Relaxed structures from a DFT study of these cases, among others:
- the reaction Zr* + 4 F* + 3 CH4(g) → Zr vacancy + ZrF(CH3)3(g) + 3 HF(g) at a top Zr atom (originally bonded to 6 F) on β-ZrF4(100)
- the etch reaction ZrF4(s) + 3 CH4(g) → ZrF(CH3)3(g) + 3 HF(g) of bulk ZrF4 (C2/c)
- the reaction Zr(CH3)2* + F* + Al(CH3)3(g) → Zr(CH3)3* + AlF(CH3)2(g) at a top Zr atom (originally bonded to 6 F) on β-ZrF4(100)
- the reaction Zr* + 4 F* + 3 Al(CH3)3(g) → Zr vacancy + ZrF(CH3)3(g) + 3 AlF(CH3)2(g) at a top Zr atom (originally bonded to 6 F) on β-ZrF4(100)
- a top Zr atom (originally bonded to 6 F) carrying 3 CH3 (the surface has 3 F fewer) on β-ZrF4(100)
- a top Zr atom (originally bonded to 6 F) carrying 2 CH3 (the surface has 2 F fewer) on β-ZrF4(100)
- the reaction Zr(CH3)2* + F* + CH4(g) → Zr(CH3)3* + HF(g) at a top Zr atom (originally bonded to 6 F) on β-ZrF4(100)
- the reaction Zr(CH3)3* + F* → Zr vacancy + ZrF(CH3)3(g) at a top Zr atom (originally bonded to 6 F) on β-ZrF4(100)

They can include metastable forms and reference structures, such as a clean host or a free molecule. Learned potentials proposed many of the starting structures, and made any amorphous part.

A slab (C3F125H9Zr32), relaxed in r2SCAN+rVV10 with the first 54 atoms held:
169
Lattice="12.5928 0 0 3.1541 12.1914 0 0 0 32.5" pbc="T T F"
F 8.293 0.229 6.013
F 3.203 1.425 6
F 3.574 6.325 6.014
F 11.076 7.521 6
F 10.513 4.226 6.604
F 6.764 6.041 6.618
F 5.794 10.322 6.604
F 14.638 12.137 6.618
F 1.495 4.386 6.896
F 9.369 10.482 6.896
F 5.878 0.895 7.079
F 13.751 6.991 7.079
F 4.005 3.724 7.285
F 11.879 9.819 7.285
Zr 4.113 1.719 7.613
Zr 2.83 5.574 7.57
Zr 11.987 7.815 7.613
Zr 10.704 11.67 7.57
F 10.845 2.102 8.087
F 6.126 8.197 8.088
F 8.74 5.354 8.188
F 4.021 11.45 8.188
F 11.486 5.972 8.32
F 6.767 12.068 8.32
F 4.787 5.819 8.4
F 12.66 11.915 8.4
Zr 11.532 0.152 8.48
Zr 10.416 4.125 8.471
Zr 6.812 6.248 8.48
Zr 5.697 10.221 8.471
F 7.436 0.999 9.049
F 2.662 2.151 9
F 2.717 7.094 9.049
F 10.536 8.247 9.001
F 0.376 1.393 9.327
F 5.309 2.244 9.284
F 8.855 3.015 9.265
F 12.305 3.808 9.312
F 6.688 4.335 9.289
F 8.249 7.488 9.327
F 13.182 8.34 9.285
F 4.135 9.111 9.265
F 7.586 9.904 9.312
F 14.561 10.431 9.289
F 2.225 4.56 9.396
F 10.1 10.656 9.396
F 10.72 0.757 10.428
Zr 7.088 2.545 10.386
Zr 1.327 2.974 10.4
F 10.132 5.055 10.414
F 6.001 6.853 10.428
Zr 2.369 8.641 10.386
Zr 9.201 9.069 10.4
F 5.413 11.15 10.414
F 14.066 7.038 11.405
F 9.69 7.28 11.449
F 6.26 0.96 11.469
F 1.824 1.198 11.487
F 8.662 1.649 11.473
F 3.086 3.356 11.499
F 5.624 3.513 11.524
F 8.033 4.047 11.466
F 13.409 4.639 11.537
F 3.907 7.739 11.496
F 7.554 8.551 11.538
F 10.972 9.423 11.474
F 3.302 10.165 11.457
F 12.282 2.458 11.584
F 13.502 9.56 11.558
F 8.651 10.735 11.559
F 5.564 9.583 12.346
Zr 4.652 11.475 12.346
F 12.21 0.106 12.39
Zr 10.592 1.459 12.37
F 10.301 3.479 12.415
Zr 9.38 5.375 12.351
F 7.482 6.182 12.391
Zr 5.885 7.565 12.372
F 12.97 11.777 12.734
F 5.076 5.689 12.768
F 11.406 5.682 12.75
F 6.638 11.779 12.773
F 4.628 1.792 13.053
Zr 13.419 6.024 13.126
F 10.572 11.289 13.06
Zr 4.328 3.811 13.16
F 2.675 5.15 13.199
F 12.467 7.891 13.156
Zr 12.163 9.922 13.171
Zr 8.665 12.077 13.173
F 9.406 6.715 13.942
F 2.208 7.421 13.884
F 9.226 1.75 13.956
F 2.696 2.776 14.036
F 6.259 3.57 14.035
F 13.041 4.017 13.987
F 8.628 4.303 14.042
F 4.623 7.912 14
F 7.141 8.055 14.006
F 10.499 8.933 13.991
F 3.938 10.41 14.031
F 1.429 0.63 14.062
F 14.072 9.782 14.073
F 8.414 10.243 14.147
F 6.834 1.129 14.17
F 11.766 1.829 14.154
F 4.556 0.314 15.022
Zr 0.982 2.374 15.061
F 4.189 4.5 15.103
F 12.824 6.264 15.065
Zr 8.876 8.349 15.131
F 11.975 10.697 15.103
Zr 7.821 2.698 15.187
Zr 3.077 8.845 15.159
F 9.69 3.093 16.079
F 7.977 6.725 16.067
F 3.476 6.971 16.132
F 10.51 7.424 16.142
F 1.805 3.963 16.161
F 13.907 8.285 16.189
F 8.245 0.959 16.341
F 2.339 1.431 16.332
F 5.989 2.257 16.259
F 4.824 9.135 16.271
F 9.797 9.818 16.308
F 7.462 9.141 16.421
F 15.261 10.369 16.452
F 7.496 4.192 16.552
F 12.276 2.459 16.663
F 11.53 5.187 16.915
Zr 4.4 1.121 16.979
Zr 3.366 5.119 17.047
Zr 12.363 7.143 17.034
F 5.409 5.491 17.134
Zr 11.168 11.169 17.082
F 6.533 11.46 17.131
F 9.229 12.072 17.096
F 3.923 3.121 17.35
F 14.083 6.04 17.448
F 11.956 9.188 17.404
F 13.148 11.527 17.462
Zr 10.783 3.467 17.876
Zr 7.377 5.828 17.949
Zr 6.128 9.604 17.92
F 6.098 7.595 18.233
F 9.219 4.685 18.317
H 3.149 8.116 18.414
F 9.945 1.903 18.565
F 8.58 7.184 18.56
F 4.472 10.355 18.633
Zr 14.798 10.828 18.632
H 0.715 0.875 18.734
F 4.41 0.994 18.848
F 3.48 5.224 18.911
F 11.95 6.955 18.852
F 10.841 11.179 18.921
C 2.518 8.649 19.137
F 12.043 3.768 19.244
H 14.183 8.084 19.273
F 7.278 9.907 19.371
C 0.12 0.38 19.516
F 6.756 4.998 19.518
H 12.003 1.108 19.918
H 3.039 8.598 20.101
H 0.815 0.107 20.314
H 12.651 9.953 20.323
C 13.41 10.737 20.336
H 12.909 11.704 20.461
H 14.047 10.574 21.216

A slab (C3F125H9Zr32), relaxed in r2SCAN+rVV10 with the first 54 atoms held:
169
Lattice="12.5928 0 0 3.1541 12.1914 0 0 0 32.5" pbc="T T F"
F 8.293 0.229 6.013
F 3.203 1.425 6
F 3.574 6.325 6.014
F 11.076 7.521 6
F 10.513 4.226 6.604
F 6.764 6.041 6.618
F 5.794 10.322 6.604
F 14.638 12.137 6.618
F 1.495 4.386 6.896
F 9.369 10.482 6.896
F 5.878 0.895 7.079
F 13.751 6.991 7.079
F 4.005 3.724 7.285
F 11.879 9.819 7.285
Zr 4.113 1.719 7.613
Zr 2.83 5.574 7.57
Zr 11.987 7.815 7.613
Zr 10.704 11.67 7.57
F 10.845 2.102 8.087
F 6.126 8.197 8.088
F 8.74 5.354 8.188
F 4.021 11.45 8.188
F 11.486 5.972 8.32
F 6.767 12.068 8.32
F 4.787 5.819 8.4
F 12.66 11.915 8.4
Zr 11.532 0.152 8.48
Zr 10.416 4.125 8.471
Zr 6.812 6.248 8.48
Zr 5.697 10.221 8.471
F 7.436 0.999 9.049
F 2.662 2.151 9
F 2.717 7.094 9.049
F 10.536 8.247 9.001
F 0.376 1.393 9.327
F 5.309 2.244 9.284
F 8.855 3.015 9.265
F 12.305 3.808 9.312
F 6.688 4.335 9.289
F 8.249 7.488 9.327
F 13.182 8.34 9.285
F 4.135 9.111 9.265
F 7.586 9.904 9.312
F 14.561 10.431 9.289
F 2.225 4.56 9.396
F 10.1 10.656 9.396
F 10.72 0.757 10.428
Zr 7.088 2.545 10.386
Zr 1.327 2.974 10.4
F 10.132 5.055 10.414
F 6.001 6.853 10.428
Zr 2.369 8.641 10.386
Zr 9.201 9.069 10.4
F 5.413 11.15 10.414
F 9.703 7.288 11.449
F 6.214 0.971 11.471
F 1.83 1.194 11.453
F 8.641 1.639 11.489
F 3.104 3.343 11.473
F 5.614 3.486 11.537
F 8.026 4.046 11.473
F 14.098 7.057 11.465
F 3.923 7.742 11.495
F 10.978 9.427 11.474
F 3.308 10.152 11.47
F 8.667 10.746 11.532
F 12.278 2.459 11.552
F 13.41 4.639 11.559
F 7.557 8.555 11.552
F 13.504 9.581 11.553
Zr 9.387 5.387 12.341
Zr 4.662 11.486 12.345
F 12.211 0.1 12.379
Zr 10.604 1.466 12.364
F 10.29 3.486 12.374
F 7.499 6.188 12.364
Zr 5.887 7.561 12.369
F 5.572 9.585 12.381
F 5.101 5.688 12.775
F 11.4 5.69 12.757
F 6.666 11.789 12.763
F 12.976 11.785 12.759
F 2.704 5.195 13.134
F 10.571 11.275 13.077
F 4.624 1.788 13.187
Zr 4.297 3.809 13.155
Zr 13.407 5.995 13.183
F 12.5 7.89 13.156
Zr 12.177 9.915 13.159
Zr 8.677 12.068 13.172
F 1.486 0.639 13.972
F 9.274 1.789 13.983
F 2.62 2.828 13.965
F 6.269 3.626 14.013
F 8.674 4.324 14.049
F 9.398 6.73 13.957
F 4.575 7.905 14
F 7.096 7.984 14.04
F 10.535 8.925 14
F 8.384 10.15 14.021
F 6.884 1.184 14.074
F 11.794 1.927 14.052
F 13.08 4.098 14.067
F 2.171 7.34 14.068
F 14.108 9.743 14.093
F 3.948 10.42 14.056
F 4.765 0.161 15.115
Zr 0.971 2.309 15.125
Zr 7.806 2.734 15.125
F 4.187 4.526 15.094
F 12.669 6.327 15.127
Zr 8.867 8.382 15.118
F 12.011 10.71 15.074
Zr 3.122 8.85 15.166
F 12.698 0.817 16.22
F 2.612 1.462 16.179
F 5.999 2.26 16.205
F 9.598 3.085 16.2
F 1.943 3.869 16.216
F 8.011 6.785 16.153
F 3.518 7.038 16.245
F 10.495 7.566 16.207
F 9.783 9.972 16.211
F 8.192 1.001 16.294
F 13.976 8.374 16.31
F 4.873 9.165 16.278
F 7.475 9.211 16.387
F 12.212 3.235 16.464
F 7.445 4.257 16.473
F 2.793 10.429 16.514
Zr 4.47 1.142 17.03
Zr 3.382 5.123 17.044
Zr 11.208 11.237 17.025
F 5.407 5.549 17.148
Zr 12.384 7.268 17.056
F 13.215 11.682 17.149
F 11.283 5.465 17.298
F 14.045 6.012 17.33
F 6.497 11.497 17.254
F 9.29 12.118 17.313
F 4.052 3.168 17.445
F 11.946 9.295 17.382
Zr 10.785 3.574 17.883
Zr 7.382 5.761 17.967
Zr 6.144 9.612 17.964
Zr 15.152 11.861 18.063
F 10.894 1.585 18.203
F 6.289 7.61 18.268
H 0.968 2.019 18.487
F 8.996 4.306 18.453
F 8.764 6.894 18.652
H 3.22 9.555 18.656
F 4.404 1.054 18.908
F 3.417 5.334 18.91
F 12.381 7.252 18.934
F 11.176 11.346 18.901
H 1.947 0.666 19.039
C 0.923 1.045 18.985
C 4.169 9.941 19.051
F 11.679 3.834 19.52
F 6.622 5.033 19.53
F 7.198 9.988 19.478
H 4.06 10.922 19.545
H 13.611 10.318 19.805
H 4.329 9.31 19.939
C 14.049 11.321 19.897
H 0.608 1.246 20.017
H 13.221 12.009 20.082
H 14.69 11.316 20.784

A slab (C3F125H9Zr32), relaxed in r2SCAN+rVV10 with the first 54 atoms held:
169
Lattice="12.5928 0 0 3.1541 12.1914 0 0 0 32.5" pbc="T T F"
F 8.293 0.229 6.013
F 3.203 1.425 6
F 3.574 6.325 6.014
F 11.076 7.521 6
F 10.513 4.226 6.604
F 6.764 6.041 6.618
F 5.794 10.322 6.604
F 14.638 12.137 6.618
F 1.495 4.386 6.896
F 9.369 10.482 6.896
F 5.878 0.895 7.079
F 13.751 6.991 7.079
F 4.005 3.724 7.285
F 11.879 9.819 7.285
Zr 4.113 1.719 7.613
Zr 2.83 5.574 7.57
Zr 11.987 7.815 7.613
Zr 10.704 11.67 7.57
F 10.845 2.102 8.087
F 6.126 8.197 8.088
F 8.74 5.354 8.188
F 4.021 11.45 8.188
F 11.486 5.972 8.32
F 6.767 12.068 8.32
F 4.787 5.819 8.4
F 12.66 11.915 8.4
Zr 11.532 0.152 8.48
Zr 10.416 4.125 8.471
Zr 6.812 6.248 8.48
Zr 5.697 10.221 8.471
F 7.436 0.999 9.049
F 2.662 2.151 9
F 2.717 7.094 9.049
F 10.536 8.247 9.001
F 0.376 1.393 9.327
F 5.309 2.244 9.284
F 8.855 3.015 9.265
F 12.305 3.808 9.312
F 6.688 4.335 9.289
F 8.249 7.488 9.327
F 13.182 8.34 9.285
F 4.135 9.111 9.265
F 7.586 9.904 9.312
F 14.561 10.431 9.289
F 2.225 4.56 9.396
F 10.1 10.656 9.396
F 10.72 0.757 10.428
Zr 7.088 2.545 10.386
Zr 1.327 2.974 10.4
F 10.132 5.055 10.414
F 6.001 6.853 10.428
Zr 2.369 8.641 10.386
Zr 9.201 9.069 10.4
F 5.413 11.15 10.414
F 6.2 0.959 11.446
F 1.826 1.191 11.449
F 8.64 1.637 11.498
F 3.11 3.338 11.464
F 8.03 4.043 11.474
F 13.401 4.639 11.549
F 14.085 7.067 11.47
F 9.712 7.293 11.453
F 3.917 7.732 11.486
F 10.989 9.47 11.46
F 3.311 10.147 11.473
F 8.686 10.741 11.545
F 12.282 2.45 11.561
F 5.628 3.481 11.552
F 7.564 8.552 11.561
F 13.506 9.577 11.559
Zr 9.387 5.378 12.338
Zr 4.661 11.486 12.345
F 12.2 0.086 12.386
Zr 10.604 1.459 12.37
F 10.299 3.481 12.374
F 7.5 6.188 12.361
Zr 5.878 7.562 12.359
F 5.572 9.581 12.361
F 11.399 5.702 12.748
F 5.104 5.692 12.762
F 6.661 11.793 12.764
F 12.956 11.779 12.777
F 2.709 5.21 13.081
F 4.594 1.793 13.176
Zr 4.299 3.82 13.154
Zr 13.411 5.996 13.178
F 12.509 7.899 13.194
Zr 12.169 9.905 13.169
F 10.556 11.277 13.191
Zr 8.671 12.08 13.169
F 6.879 1.294 13.944
F 10.445 8.885 13.859
F 1.485 0.661 13.96
F 9.306 1.776 14.009
F 2.615 2.863 13.958
F 13.083 4.101 14.047
F 9.37 6.682 13.963
F 4.547 7.905 13.981
F 8.294 10.146 14.006
F 11.803 1.907 14.065
F 6.23 3.671 14.069
F 8.688 4.278 14.06
F 2.161 7.31 14.118
F 7.054 7.974 14.054
F 14.173 9.748 14.058
F 4.001 10.43 14.067
F 4.853 0.184 15.121
Zr 0.981 2.33 15.116
Zr 7.803 2.709 15.131
F 4.129 4.587 15.08
F 12.657 6.309 15.114
Zr 8.849 8.377 15.058
F 12.043 10.511 15.117
Zr 3.126 8.863 15.171
F 2.669 1.477 16.115
F 7.978 6.807 16.138
F 10.483 7.583 16.119
F 9.756 9.982 16.058
F 8.057 0.857 16.153
F 6.017 2.269 16.236
F 1.923 3.859 16.249
F 4.969 9.124 16.241
F 12.794 0.843 16.276
F 9.535 2.897 16.346
F 3.513 7.096 16.297
F 13.926 8.435 16.311
H 10.459 0.018 16.436
F 12.161 3.251 16.395
F 7.481 4.271 16.458
F 7.561 9.216 16.504
F 2.95 10.414 16.522
Zr 4.473 1.17 17.05
Zr 3.373 5.15 17.04
Zr 12.353 7.255 17.025
F 5.41 5.556 17.113
Zr 11.101 11.169 17.081
F 11.214 5.47 17.16
F 6.519 11.514 17.23
F 14.043 6.029 17.291
C 13.288 11.696 17.334
F 4.055 3.202 17.435
H 13.559 10.655 17.449
F 9.216 12.096 17.388
F 11.803 9.206 17.461
Zr 10.823 3.613 17.9
Zr 7.374 5.771 17.947
Zr 6.169 9.61 17.909
H 9.952 0.064 18.241
Zr 15.559 11.899 18.175
F 6.211 7.623 18.276
F 11.223 1.719 18.391
H 1.467 2.07 18.481
F 9.022 4.36 18.456
F 8.707 6.957 18.635
F 4.416 10.365 18.623
F 4.416 1.124 18.928
F 3.423 5.369 18.904
F 12.326 7.123 18.897
F 11.047 11.224 18.969
C 1.232 1.171 19.061
H 2.172 0.719 19.387
F 11.732 4.112 19.47
F 6.608 5.022 19.498
F 7.191 9.949 19.45
H 0.719 1.518 19.967
H 14.205 10.234 19.971
C 14.623 11.245 20.064
H 13.838 11.882 20.476
H 15.437 11.195 20.8

A slab (C3F125H9Zr32), relaxed in r2SCAN+rVV10 with the first 54 atoms held:
169
Lattice="12.5928 0 0 3.1541 12.1914 0 0 0 32.5" pbc="T T F"
F 8.293 0.229 6.013
F 3.203 1.425 6
F 3.574 6.325 6.014
F 11.076 7.521 6
F 10.513 4.226 6.604
F 6.764 6.041 6.618
F 5.794 10.322 6.604
F 14.638 12.137 6.618
F 1.495 4.386 6.896
F 9.369 10.482 6.896
F 5.878 0.895 7.079
F 13.751 6.991 7.079
F 4.005 3.724 7.285
F 11.879 9.819 7.285
Zr 4.113 1.719 7.613
Zr 2.83 5.574 7.57
Zr 11.987 7.815 7.613
Zr 10.704 11.67 7.57
F 10.845 2.102 8.087
F 6.126 8.197 8.088
F 8.74 5.354 8.188
F 4.021 11.45 8.188
F 11.486 5.972 8.32
F 6.767 12.068 8.32
F 4.787 5.819 8.4
F 12.66 11.915 8.4
Zr 11.532 0.152 8.48
Zr 10.416 4.125 8.471
Zr 6.812 6.248 8.48
Zr 5.697 10.221 8.471
F 7.436 0.999 9.049
F 2.662 2.151 9
F 2.717 7.094 9.049
F 10.536 8.247 9.001
F 0.376 1.393 9.327
F 5.309 2.244 9.284
F 8.855 3.015 9.265
F 12.305 3.808 9.312
F 6.688 4.335 9.289
F 8.249 7.488 9.327
F 13.182 8.34 9.285
F 4.135 9.111 9.265
F 7.586 9.904 9.312
F 14.561 10.431 9.289
F 2.225 4.56 9.396
F 10.1 10.656 9.396
F 10.72 0.757 10.428
Zr 7.088 2.545 10.386
Zr 1.327 2.974 10.4
F 10.132 5.055 10.414
F 6.001 6.853 10.428
Zr 2.369 8.641 10.386
Zr 9.201 9.069 10.4
F 5.413 11.15 10.414
F 6.188 0.955 11.422
F 9.722 7.296 11.447
F 1.827 1.189 11.472
F 8.641 1.632 11.49
F 3.107 3.33 11.467
F 8.035 4.036 11.469
F 14.086 7.062 11.465
F 3.915 7.737 11.497
F 10.976 9.465 11.476
F 13.496 9.587 11.536
F 3.309 10.15 11.473
F 8.674 10.748 11.532
F 12.286 2.449 11.569
F 5.628 3.477 11.561
F 13.402 4.629 11.561
F 7.566 8.551 11.553
Zr 9.39 5.387 12.325
F 7.503 6.183 12.336
F 12.211 0.09 12.39
Zr 10.611 1.464 12.371
F 10.304 3.486 12.374
Zr 5.876 7.558 12.367
F 5.577 9.58 12.358
Zr 4.664 11.478 12.355
F 5.093 5.69 12.767
F 11.403 5.686 12.752
F 6.66 11.787 12.807
F 12.969 11.788 12.774
F 2.701 5.196 13.082
Zr 8.69 12.09 13.146
F 4.589 1.792 13.176
Zr 4.28 3.817 13.157
Zr 13.406 5.995 13.19
F 12.493 7.892 13.16
Zr 12.188 9.911 13.158
F 10.574 11.298 13.156
F 6.908 1.341 13.876
F 9.401 6.711 13.947
F 10.499 8.927 13.937
F 1.466 0.621 14.022
F 9.317 1.808 13.983
F 2.603 2.831 13.988
F 8.656 4.322 14.024
F 4.58 7.915 14.016
F 7.096 7.949 14.016
F 14.136 9.739 14.034
F 8.353 10.152 13.99
F 11.821 1.873 14.106
F 6.201 3.701 14.075
F 13.107 4.094 14.098
F 2.162 7.318 14.083
F 3.991 10.41 14.063
F 4.989 0.206 15.116
Zr 7.794 2.749 15.088
F 4.084 4.565 15.09
F 12.634 6.32 15.117
Zr 8.864 8.387 15.057
F 12.017 10.58 15.109
Zr 0.984 2.29 15.163
Zr 3.108 8.869 15.198
F 8.139 0.887 16.105
F 2.716 1.414 16.134
F 8.031 6.802 16.149
F 6.075 2.278 16.232
F 9.53 3.035 16.215
F 10.487 7.623 16.154
F 9.697 10.019 16.207
F 1.907 3.784 16.334
F 3.451 7.049 16.273
F 13.89 8.389 16.257
F 7.412 9.17 16.271
F 12.121 3.229 16.392
F 7.452 4.305 16.443
F 4.833 9.122 16.394
F 2.742 10.434 16.43
F 0.267 0.877 16.517
Zr 4.532 1.166 17.047
Zr 12.346 7.277 17.039
Zr 11.168 11.218 17.024
Zr 3.346 5.132 17.053
F 5.37 5.583 17.098
F 6.874 11.431 17.099
F 13.169 11.676 17.096
F 11.191 5.491 17.18
F 14 6.004 17.318
F 4.109 3.2 17.424
F 11.85 9.282 17.436
F 6.204 0.012 17.489
H 4.548 11.385 17.519
Zr 10.745 3.627 17.838
Zr 7.323 5.791 17.939
Zr 6.297 9.621 17.919
F 10.71 1.635 18.184
Zr 14.935 11.911 18.169
F 6.182 7.618 18.297
F 8.994 4.386 18.455
C 4.624 10.986 18.531
H 14.314 9.15 18.621
F 8.655 6.959 18.67
F 4.159 1.07 18.894
F 3.404 5.336 18.918
F 12.253 7.155 18.909
H 3.826 10.313 18.872
F 11.316 11.439 18.898
C 14.271 10.054 19.236
F 11.855 3.825 19.35
H 4.972 11.7 19.273
F 7.444 9.861 19.392
F 6.57 4.954 19.453
H 13.221 10.223 19.499
H 12.645 1.485 20.146
C 12.12 0.522 20.205
H 14.796 9.848 20.171
H 11.128 0.731 20.628
H 3.216 12.075 20.908
